Relaxed structures: F-43m ZnSe(110) on Cmc21 Ge2ON2(110)

4 cells of ZnSe(110) on 3 of Ge2ON2(110), with [001] along [1-10]; the film is strained by −3.1% and −4.0% in the plane and +2.8% along its normal. The learned potential PET-MAD placed the film on the substrate, for up to three pairs of terminations. DFT then relaxed up to 6 Å on each side of the interface, with the rest of the substrate held and the rest of the film rigid, and the same atoms of each slab alone.

The strained slab of F-43m ZnSe(110) alone (40 Se and 40 Zn atoms), relaxed in r2SCAN+rVV10:
80
Lattice="0 5.4668 0 -15.3273 0 0 0 0 32" pbc="T T F"
Se -14.016 0.154 6.567
Se -10.184 0.155 6.567
Se -6.351 0.154 6.568
Se -2.52 0.155 6.567
Zn -12.101 1.323 7.244
Zn -8.269 1.323 7.245
Zn -4.437 1.323 7.245
Zn -0.606 1.322 7.245
Zn -14.011 4.496 8.714
Zn -10.18 4.497 8.713
Zn -6.347 4.496 8.714
Zn -2.515 4.497 8.714
Se -12.098 3.043 8.866
Se -8.265 3.043 8.867
Se -4.432 3.043 8.867
Se -0.601 3.043 8.867
Se -14.011 0.277 10.842
Se -10.179 0.278 10.841
Se -6.348 0.278 10.842
Se -2.516 0.278 10.843
Zn -12.095 1.721 10.904
Zn -8.263 1.721 10.905
Zn -4.431 1.721 10.904
Zn -0.599 1.721 10.904
Se -12.096 3.039 12.919
Se -8.264 3.039 12.919
Se -4.432 3.039 12.919
Se -0.601 3.039 12.919
Zn -14.012 4.475 12.919
Zn -10.181 4.475 12.919
Zn -6.349 4.475 12.919
Zn -2.517 4.475 12.919
Se -14.012 0.306 14.97
Se -10.18 0.306 14.97
Se -6.348 0.306 14.97
Se -2.516 0.306 14.97
Zn -12.096 1.742 14.97
Zn -8.265 1.742 14.97
Zn -4.433 1.742 14.97
Zn -0.601 1.742 14.97
Se -12.096 3.039 17.022
Se -8.264 3.039 17.022
Se -4.432 3.039 17.022
Se -0.601 3.039 17.022
Zn -14.012 4.475 17.022
Zn -10.181 4.475 17.022
Zn -6.349 4.475 17.022
Zn -2.517 4.475 17.022
Se -14.012 0.306 19.074
Se -10.18 0.306 19.074
Se -6.348 0.306 19.074
Se -2.516 0.306 19.074
Zn -12.096 1.742 19.073
Zn -8.265 1.742 19.073
Zn -4.433 1.742 19.073
Zn -0.601 1.742 19.073
Zn -14.011 4.448 21.086
Zn -10.18 4.448 21.086
Zn -6.348 4.448 21.086
Zn -2.516 4.448 21.086
Se -12.097 3.004 21.156
Se -8.265 3.004 21.156
Se -4.433 3.004 21.156
Se -0.602 3.004 21.156
Se -14.014 0.298 23.129
Se -10.182 0.298 23.129
Se -6.351 0.298 23.129
Se -2.519 0.298 23.129
Zn -12.098 1.753 23.281
Zn -8.267 1.753 23.281
Zn -4.435 1.753 23.281
Zn -0.603 1.753 23.281
Zn -14.019 4.041 24.751
Zn -10.187 4.041 24.751
Zn -6.355 4.041 24.751
Zn -2.524 4.041 24.751
Se -12.102 2.878 25.433
Se -8.27 2.878 25.433
Se -4.439 2.878 25.433
Se -0.607 2.878 25.433
